Relaxed structures: Al3Sc(111) on LaOCl(001) (matlockite structure)

The metal film is strained to fit the substrate, and the learned potential PET-MAD placed it. DFT then relaxed the substrate's upper half and the film's two nearest planes, with the rest of the film rigid.

The substrate's slab alone (20 Cl, 20 La and 20 O atoms), relaxed in r2SCAN+rVV10:
60
Lattice="4.1015 4.1015 0 -8.203 12.3046 0 0 0 33.3614" pbc="T T F"
Cl -2.052 4.1 5.5
Cl 2.05 4.1 5.5
Cl -2.052 8.202 5.5
Cl -6.153 12.303 5.5
Cl -2.052 12.303 5.5
La -0.002 2.05 6.896
La -0.001 6.151 6.896
La -4.103 10.253 6.896
La -0.002 10.253 6.896
La -4.103 14.354 6.896
O 2.049 2.05 8.108
O -0.002 4.1 8.108
O 4.1 4.1 8.108
O -2.053 6.151 8.108
O 2.049 6.151 8.108
O -4.103 8.202 8.108
O -0.002 8.202 8.108
O -6.154 10.253 8.108
O -2.052 10.253 8.108
O -4.103 12.303 8.108
La -2.052 4.1 9.319
La 2.049 4.1 9.319
La -2.052 8.202 9.319
La -6.154 12.303 9.319
La -2.052 12.303 9.319
Cl 0 2.051 10.651
Cl -4.101 6.152 10.651
Cl 0 6.152 10.651
Cl -4.101 10.254 10.651
Cl -4.101 14.355 10.651
Cl -2.051 4.101 12.461
Cl 2.051 4.101 12.461
Cl -2.051 8.203 12.461
Cl -6.152 12.305 12.461
Cl -2.051 12.305 12.461
La -0.002 2.05 13.79
La -0.001 6.152 13.79
La -4.103 10.253 13.79
La -0.002 10.253 13.79
La -4.103 14.355 13.79
O 2.049 2.05 15.001
O -0.002 4.101 15
O 4.1 4.101 15
O -2.053 6.151 15.001
O 2.049 6.151 15.001
O -4.103 8.202 15
O -0.002 8.202 15
O -6.154 10.253 15.001
O -2.053 10.253 15.001
O -4.103 12.304 15
La -2.052 4.101 16.211
La 2.049 4.101 16.211
La -2.052 8.202 16.211
La -6.154 12.304 16.211
La -2.052 12.304 16.211
Cl -0.001 2.05 17.608
Cl -0.001 6.151 17.608
Cl -4.103 10.253 17.608
Cl -0.001 10.253 17.608
Cl -4.103 14.354 17.608

The strained film alone (36 Al and 12 Sc atoms), relaxed in r2SCAN+rVV10:
48
Lattice="4.1015 4.1015 0 -8.203 12.3046 0 0 0 33.3614" pbc="T T F"
Al 1.558 4.774 19.728
Al -3.911 6.141 19.728
Al -5.278 11.61 19.728
Al -1.211 5.439 19.764
Al 0.891 7.537 19.764
Al -4.578 8.905 19.764
Al -2.578 10.908 19.764
Al -8.047 12.275 19.764
Al -5.945 14.373 19.764
Sc -0.49 2.717 19.908
Sc -1.857 8.186 19.908
Sc -3.224 13.654 19.908
Al 1.119 3.204 22.207
Al -1.659 3.887 22.209
Al 3.125 5.208 22.204
Al -2.343 6.575 22.204
Al -0.249 8.672 22.207
Al -3.026 9.356 22.209
Al -5.717 10.04 22.207
Al -3.711 12.043 22.204
Al -4.393 14.825 22.209
Sc 0.401 5.928 22.259
Sc -0.966 11.397 22.259
Sc -6.435 12.764 22.259
Al 0.627 1.603 24.612
Sc 2.678 3.654 24.612
Al -0.056 4.337 24.612
Sc -2.791 5.021 24.612
Al 1.994 6.388 24.612
Al -0.74 7.071 24.612
Al -3.474 7.755 24.612
Al -1.424 9.806 24.612
Sc -4.158 10.489 24.612
Al -6.892 11.173 24.612
Al -2.107 12.54 24.612
Al -4.841 13.224 24.612
Sc -0.512 2.742 26.967
Al 1.539 4.793 26.967
Al -1.196 5.476 26.967
Al -3.93 6.16 26.967
Al 0.855 7.527 26.967
Sc -1.879 8.211 26.967
Al -4.614 8.894 26.967
Al -2.563 10.945 26.967
Al -5.297 11.629 26.967
Al -8.032 12.312 26.967
Sc -3.246 13.679 26.967
Al -5.981 14.363 26.967
